Relaxed crystal structures

Co2B2O5 (P-1), relaxed in r2SCAN+U:
{"group": "P-1", "cell": {"a": 3.174, "b": 6.168, "c": 9.255, "alpha": 104.41, "beta": 90.57, "gamma": 92.02}, "sites": [["Co", "2i", 0.7285, 0.2176, 0.3594], ["Co", "2i", 0.2369, 0.3721, 0.1004], ["B", "2i", 0.6997, 0.6823, 0.3539], ["B", "2i", 0.3351, 0.8824, 0.1703], ["O", "2i", 0.2618, 0.6988, 0.055], ["O", "2i", 0.2172, 0.0944, 0.1826], ["O", "2i", 0.7421, 0.4782, 0.2558], ["O", "2i", 0.5622, 0.8619, 0.2992], ["O", "2i", 0.771, 0.7209, 0.5017]]}

Co2SiO4 (I-42d), relaxed in r2SCAN+U:
{"group": "I-42d", "cell": {"a": 7.029, "c": 6.526}, "sites": [["Co", "8d", 0.1602, 0.25, 0.125], ["Si", "4b", 0, 0, 0.5], ["O", "16e", 0.3067, 0.4917, 0.1393]]}

CoB2O4 (I-42d), relaxed in r2SCAN+U:
{"group": "I-42d", "cell": {"a": 6.227, "c": 5.587}, "sites": [["B", "8d", 0.0836, 0.25, 0.125], ["Co", "4b", 0, 0, 0.5], ["O", "16e", 0.2293, 0.4407, 0.1555]]}

CoSiO3 (C2/c), relaxed in r2SCAN+U:
{"group": "C2/c", "cell": {"a": 9.701, "b": 9.01, "c": 5.302, "beta": 109.63}, "sites": [["Co", "4e", 0, 0.9032, 0.25], ["Co", "4e", 0, 0.2527, 0.25], ["Si", "8f", 0.2991, 0.0877, 0.2689], ["O", "8f", 0.1212, 0.0881, 0.1566], ["O", "8f", 0.3762, 0.2454, 0.3669], ["O", "8f", 0.3552, 0.0206, 0.0335]]}
